Relaxed structures: P42/mnm MgF2(100) on Fm-3m NaH(100)

5 cells of MgF2(100) on 6 of NaH(100), with [012] along [01-3]; the film is strained by −0.6% and −1.6% in the plane and +1.3% along its normal. The learned potential PET-MAD placed the film on the substrate, for up to three pairs of terminations. DFT then relaxed up to 6 Å on each side of the interface, with the rest of the substrate held and the rest of the film rigid, and the same atoms of each slab alone.

The interface (80 F, 48 H, 40 Mg and 48 Na atoms), relaxed in r2SCAN+rVV10:
216
Lattice="3.3651 6.7302 0 -6.7302 6.7302 0 0 0 50.4" pbc="T T F"
H -0.002 0.004 6.536
H -3.367 3.369 6.536
H -0.002 3.369 6.536
H -3.367 6.734 6.536
H -0.002 6.734 6.536
H -3.367 10.099 6.536
Na -1.68 1.683 6.557
Na -5.045 5.048 6.557
Na -1.68 5.048 6.557
Na 1.685 5.048 6.557
Na -5.045 8.413 6.557
Na -1.68 8.413 6.557
H -1.68 1.689 8.932
Na -3.355 3.372 8.926
Na 0.01 3.372 8.926
H -5.045 5.055 8.932
H -1.68 5.055 8.932
H 1.685 5.055 8.932
Na -6.72 6.737 8.926
Na -3.355 6.737 8.926
Na 0.01 6.737 8.926
H -5.045 8.42 8.932
H -1.68 8.42 8.932
Na -3.355 10.102 8.926
H 0 0 11.3
Na -1.683 1.683 11.3
H -3.365 3.365 11.3
H 0 3.365 11.3
Na -5.048 5.048 11.3
Na -1.683 5.048 11.3
Na 1.683 5.048 11.3
H -3.365 6.73 11.3
H 0 6.73 11.3
Na -5.048 8.413 11.3
Na -1.683 8.413 11.3
H -3.365 10.095 11.3
Na 0 0 13.679
H -1.683 1.683 13.679
Na -3.365 3.365 13.679
Na 0 3.365 13.679
H -5.048 5.048 13.679
H -1.683 5.048 13.679
H 1.683 5.048 13.679
Na -3.365 6.73 13.679
Na 0 6.73 13.679
H -5.048 8.413 13.679
H -1.683 8.413 13.679
Na -3.365 10.095 13.679
H 0 0 16.059
Na -1.683 1.683 16.059
H -3.365 3.365 16.059
H 0 3.365 16.059
Na -5.048 5.048 16.059
Na -1.683 5.048 16.059
Na 1.683 5.048 16.059
H -3.365 6.73 16.059
H 0 6.73 16.059
Na -5.048 8.413 16.059
Na -1.683 8.413 16.059
H -3.365 10.095 16.059
Na 0 0 18.438
H -1.683 1.683 18.438
Na -3.365 3.365 18.438
Na 0 3.365 18.438
H -5.048 5.048 18.438
H -1.683 5.048 18.438
H 1.683 5.048 18.438
Na -3.365 6.73 18.438
Na 0 6.73 18.438
H -5.048 8.413 18.438
H -1.683 8.413 18.438
Na -3.365 10.095 18.438
Na -5.058 8.43 20.699
Na 1.661 5.036 20.797
H 0.012 6.737 20.817
Na -1.693 8.393 20.825
H -3.385 10.085 20.791
Na -1.668 1.695 20.888
H 0.01 3.316 20.853
Na -1.682 5.043 20.888
Na -5.006 5.064 20.868
H -6.671 6.773 20.897
H -3.416 6.771 20.859
H 0.002 10.091 20.868
H 1.759 4.965 22.991
H -1.873 8.461 23.079
Na -3.365 10.194 23.122
H -1.653 5.16 23.207
Na 0.099 6.643 23.222
H -4.953 5.082 23.286
H 1.658 8.328 23.334
Na -0.074 9.964 23.326
Na -3.403 13.37 23.324
Na -3.236 6.715 23.465
Na -0.166 3.5 23.654
H -5.406 8.822 24.553
F 0.788 5.639 25.399
F -0.89 9.364 25.542
F -1.621 3.889 25.646
F -6.422 6.453 25.564
F -3.374 7.619 25.695
Mg -5.278 7.91 26.227
Mg 2.045 6.601 26.526
Mg -2.54 9.141 26.516
Mg -3.279 3.866 26.613
Mg -0.643 5.249 26.585
F -4.355 9.483 27.249
F -0.398 1.444 27.28
F -1.742 10.826 27.348
F -2.42 5.468 27.398
F 0.277 6.796 27.468
F -4.775 6.801 27.925
F 0.008 4.062 27.959
F 2.623 5.409 27.951
F 0.64 9.444 28.041
F -2.008 8.129 28.054
Mg -0.919 2.534 28.833
Mg 1.776 3.856 28.816
Mg -2.318 12.014 28.807
Mg -3.021 6.629 28.85
Mg -0.268 7.925 28.942
F 0.834 2.38 29.724
F -3.921 5.093 29.729
F -3.208 10.471 29.724
F -1.246 6.427 29.776
F 1.514 7.78 29.761
F -1.536 3.736 30.29
F 1.151 5.083 30.28
F -6.259 6.44 30.289
F -3.574 7.794 30.305
F -0.863 9.121 30.342
Mg -3.302 3.894 31.198
Mg -0.609 5.24 31.198
Mg 2.083 6.586 31.198
Mg -5.321 7.932 31.198
Mg -2.629 9.278 31.198
F -0.339 1.329 32.114
F -2.358 5.367 32.114
F 0.334 6.713 32.114
F -4.377 9.405 32.114
F -1.685 10.752 32.114
F 0 4.024 32.608
F -4.712 6.716 32.608
F -2.019 8.062 32.608
F 0.673 9.409 32.608
F -4.039 12.101 32.608
Mg -0.944 2.549 33.522
Mg 1.748 3.895 33.522
Mg -2.963 6.587 33.522
Mg -0.271 7.933 33.522
Mg -2.29 11.971 33.522
F 0.804 2.421 34.437
F -3.908 5.113 34.437
F -1.215 6.459 34.437
F 1.477 7.805 34.437
F -3.235 10.497 34.437
F -1.553 3.765 34.931
F 1.139 5.111 34.931
F -6.264 6.457 34.931
F -3.572 7.803 34.931
F -0.88 9.149 34.931
Mg -3.302 3.894 35.845
Mg -0.609 5.24 35.845
Mg 2.083 6.586 35.845
Mg -5.321 7.932 35.845
Mg -2.629 9.278 35.845
F -0.339 1.329 36.761
F -2.358 5.367 36.761
F 0.334 6.713 36.761
F -4.377 9.405 36.761
F -1.685 10.752 36.761
F 0 4.024 37.254
F -4.712 6.716 37.254
F -2.019 8.062 37.254
F 0.673 9.409 37.254
F -4.039 12.101 37.254
Mg -0.944 2.549 38.169
Mg 1.748 3.895 38.169
Mg -2.963 6.587 38.169
Mg -0.271 7.933 38.169
Mg -2.29 11.971 38.169
F 0.813 2.397 39.065
F -3.898 5.089 39.065
F -1.206 6.435 39.065
F 1.486 7.782 39.065
F -3.225 10.474 39.065
F -1.538 3.734 39.625
F 1.155 5.08 39.625
F -6.249 6.426 39.625
F -3.557 7.772 39.625
F -0.865 9.118 39.625
Mg -3.304 3.899 40.507
Mg -0.612 5.245 40.507
Mg 2.08 6.591 40.507
Mg -5.323 7.937 40.507
Mg -2.631 9.283 40.507
F -0.369 1.394 41.374
F -2.388 5.432 41.374
F 0.304 6.778 41.374
F -4.407 9.47 41.374
F -1.715 10.816 41.374
F -2.749 2.793 42.035
F -0.057 4.14 42.035
F 2.635 5.486 42.035
F -4.768 6.832 42.035
F -2.076 8.178 42.035
Mg -0.922 2.502 42.87
Mg 1.77 3.848 42.87
Mg -2.941 6.54 42.87
Mg -0.249 7.886 42.87
Mg -2.268 11.924 42.87
F 0.701 2.62 43.846
F -4.01 5.312 43.846
F -1.318 6.658 43.846
F 1.374 8.004 43.846
F -3.337 10.696 43.846

The strained slab of P42/mnm MgF2(100) alone (80 F and 40 Mg atoms), relaxed in r2SCAN+rVV10:
120
Lattice="3.3651 6.7302 0 -6.7302 6.7302 0 0 0 32" pbc="T T F"
F -1.64 3.939 6.857
F 1.052 5.286 6.857
F -6.351 6.631 6.857
F -3.659 7.977 6.857
F -0.966 9.322 6.857
Mg -3.272 3.838 7.811
Mg -0.58 5.185 7.811
Mg 2.112 6.531 7.811
Mg -5.291 7.877 7.811
Mg -2.599 9.222 7.811
F -0.389 1.438 8.646
F -2.408 5.476 8.646
F 0.284 6.822 8.646
F -4.427 9.514 8.645
F -1.735 10.86 8.645
F -2.72 2.735 9.312
F -0.028 4.081 9.312
F 2.664 5.427 9.312
F -4.739 6.773 9.312
F -2.047 8.119 9.312
Mg -0.943 2.546 10.167
Mg 1.749 3.892 10.167
Mg -2.962 6.584 10.167
Mg -0.27 7.93 10.167
Mg -2.289 11.969 10.167
F 0.822 2.381 11.056
F -3.889 5.073 11.056
F -1.197 6.419 11.056
F 1.495 7.765 11.056
F -3.216 10.457 11.056
F -1.535 3.731 11.621
F 1.157 5.077 11.621
F -6.246 6.423 11.621
F -3.554 7.769 11.621
F -0.862 9.115 11.621
Mg -3.294 3.885 12.514
Mg -0.602 5.231 12.514
Mg 2.09 6.577 12.514
Mg -5.313 7.923 12.514
Mg -2.621 9.269 12.514
F -0.332 1.32 13.43
F -2.351 5.358 13.43
F 0.342 6.704 13.43
F -4.37 9.396 13.43
F -1.678 10.742 13.43
F 0.007 4.015 13.924
F -4.704 6.707 13.924
F -2.012 8.053 13.924
F 0.68 9.399 13.924
F -4.031 12.091 13.924
Mg -0.937 2.539 14.838
Mg 1.755 3.885 14.838
Mg -2.956 6.577 14.838
Mg -0.264 7.923 14.838
Mg -2.283 11.962 14.838
F 0.811 2.411 15.753
F -3.9 5.104 15.753
F -1.208 6.449 15.753
F 1.484 7.796 15.753
F -3.227 10.488 15.753
F -1.545 3.756 16.247
F 1.147 5.102 16.247
F -6.257 6.448 16.247
F -3.565 7.794 16.247
F -0.872 9.14 16.247
Mg -3.294 3.885 17.161
Mg -0.602 5.231 17.161
Mg 2.09 6.577 17.161
Mg -5.313 7.923 17.161
Mg -2.621 9.269 17.161
F -0.332 1.32 18.077
F -2.351 5.358 18.077
F 0.342 6.704 18.077
F -4.37 9.396 18.077
F -1.678 10.742 18.077
F 0.007 4.015 18.57
F -4.704 6.707 18.57
F -2.012 8.053 18.57
F 0.68 9.399 18.57
F -4.031 12.091 18.57
Mg -0.937 2.539 19.485
Mg 1.755 3.885 19.485
Mg -2.956 6.577 19.485
Mg -0.264 7.923 19.485
Mg -2.283 11.962 19.485
F 0.821 2.388 20.381
F -3.89 5.08 20.381
F -1.198 6.426 20.381
F 1.494 7.772 20.381
F -3.217 10.464 20.381
F -1.53 3.725 20.941
F 1.162 5.071 20.941
F -6.241 6.417 20.941
F -3.549 7.763 20.941
F -0.857 9.109 20.941
Mg -3.296 3.89 21.823
Mg -0.604 5.236 21.823
Mg 2.088 6.582 21.823
Mg -5.315 7.928 21.823
Mg -2.623 9.274 21.823
F -0.361 1.385 22.69
F -2.38 5.423 22.69
F 0.312 6.769 22.69
F -4.4 9.461 22.69
F -1.707 10.807 22.69
F -2.742 2.784 23.351
F -0.05 4.13 23.351
F 2.642 5.476 23.351
F -4.761 6.822 23.351
F -2.069 8.168 23.351
Mg -0.914 2.492 24.186
Mg 1.778 3.838 24.186
Mg -2.933 6.53 24.186
Mg -0.241 7.877 24.186
Mg -2.26 11.915 24.186
F 0.709 2.61 25.162
F -4.003 5.303 25.162
F -1.311 6.649 25.162
F 1.381 7.995 25.162
F -3.33 10.687 25.162
